Relaxed surfaces of LuTaO4 (P2/c)

Miller indices refer to the conventional cell with roughly a = 5.0 Å, b = 5.4 Å, c = 5.2 Å, beta = 95.6°. A slab's termination, or an adsorbate's site, needn't be the most stable one. Unless it was free, the lattice is the bulk crystal's, which may come from another functional.

A (010) slab (4 Lu, 16 O and 4 Ta atoms), relaxed in r2SCAN:
24
Lattice="5.0541 0 0 -0.5505 5.2032 0 0 0 25.1903" pbc="T T F"
O 1.114 2.802 7.618
O 3.114 5.003 7.618
Lu -0.138 1.301 8.563
Ta 2.114 3.902 8.698
O 3.455 2.634 9.435
O 0.774 5.17 9.435
O 3.703 0.011 10.282
O 1.075 2.591 10.282
Ta 2.389 1.301 10.949
Lu -0.413 3.902 11.327
O 1.206 0.467 12.118
O 3.573 2.135 12.118
O 0.931 3.068 13.073
O 3.297 4.736 13.073
Lu -0.138 1.301 13.864
Ta 2.114 3.902 14.241
O 3.428 2.612 14.908
O 0.8 5.192 14.908
O 3.73 0.033 15.755
O 1.049 2.569 15.755
Ta 2.389 1.301 16.492
Lu -0.413 3.902 16.627
O 1.389 0.2 17.573
O 3.39 2.401 17.573

A (010) slab with H2O added as an adsorbate (2 H, 4 Lu, 17 O and 4 Ta atoms), relaxed in r2SCAN with the first 15 atoms held:
27
Lattice="5.0541 0 0 -0.5505 5.2032 0 0 0 25.1903" pbc="T T F"
O 1.114 2.802 6.368
O 3.114 5.003 6.368
Lu -0.138 1.301 7.313
Ta 2.114 3.902 7.448
O 3.455 2.634 8.185
O 0.774 5.17 8.185
O 3.703 0.011 9.032
O 1.075 2.591 9.032
Ta 2.389 1.301 9.699
Lu -0.413 3.902 10.077
O 1.206 0.467 10.868
O 3.573 2.135 10.868
O 0.931 3.068 11.823
O 3.297 4.736 11.823
Lu -0.138 1.301 12.614
Ta 2.113 3.915 12.994
O 1.378 0.035 13.665
O 3.434 2.628 13.661
O 3.775 0.063 14.43
O 1.083 2.625 14.573
Ta 2.438 1.325 15.192
Lu 4.623 3.973 15.468
O 1.56 0.168 16.339
O 3.521 2.285 16.329
H 4.293 0.614 17.438
H 2.633 4.766 17.407
O 3.601 4.859 17.397

A (010) slab with H2O added as an adsorbate (2 H, 4 Lu, 17 O and 4 Ta atoms), relaxed in r2SCAN with the first 15 atoms held:
27
Lattice="5.0541 0 0 -0.5505 5.2032 0 0 0 25.1903" pbc="T T F"
O 1.114 2.802 6.368
O 3.114 5.003 6.368
Lu -0.138 1.301 7.313
Ta 2.114 3.902 7.448
O 3.455 2.634 8.185
O 0.774 5.17 8.185
O 3.703 0.011 9.032
O 1.075 2.591 9.032
Ta 2.389 1.301 9.699
Lu -0.413 3.902 10.077
O 1.206 0.467 10.868
O 3.573 2.135 10.868
O 0.931 3.068 11.823
O 3.297 4.736 11.823
Lu -0.138 1.301 12.614
Ta 2.117 3.895 12.993
O 3.414 2.588 13.665
O 0.782 5.167 13.666
O 1.02 2.536 14.448
O 3.144 5.193 14.548
Ta 2.344 1.28 15.221
Lu -0.401 3.844 15.401
O 1.295 0.274 16.339
O 3.287 2.391 16.339
O 0.394 3.155 17.543
H 4.636 2.74 17.864
H 0.543 3.991 18

A (010) slab with NH3 added as an adsorbate (3 H, 4 Lu, 1 N, 16 O and 4 Ta atoms), relaxed in r2SCAN with the first 15 atoms held:
28
Lattice="5.0541 0 0 -0.5505 5.2032 0 0 0 25.1903" pbc="T T F"
O 1.114 2.802 6.368
O 3.114 5.003 6.368
Lu -0.138 1.301 7.313
Ta 2.114 3.902 7.448
O 3.455 2.634 8.185
O 0.774 5.17 8.185
O 3.703 0.011 9.032
O 1.075 2.591 9.032
Ta 2.389 1.301 9.699
Lu -0.413 3.902 10.077
O 1.206 0.467 10.868
O 3.573 2.135 10.868
O 0.931 3.068 11.823
O 3.297 4.736 11.823
Lu -0.138 1.301 12.614
Ta 2.111 3.915 12.994
O 1.379 0.037 13.662
O 3.439 2.632 13.662
O 3.776 0.067 14.434
O 1.088 2.631 14.571
Ta 2.442 1.329 15.194
Lu 4.624 3.981 15.452
O 1.563 0.176 16.337
O 3.525 2.286 16.333
H 2.629 4.687 17.54
N 3.64 4.804 17.532
H 4.374 0.595 17.623
H 4.031 4.323 18.333
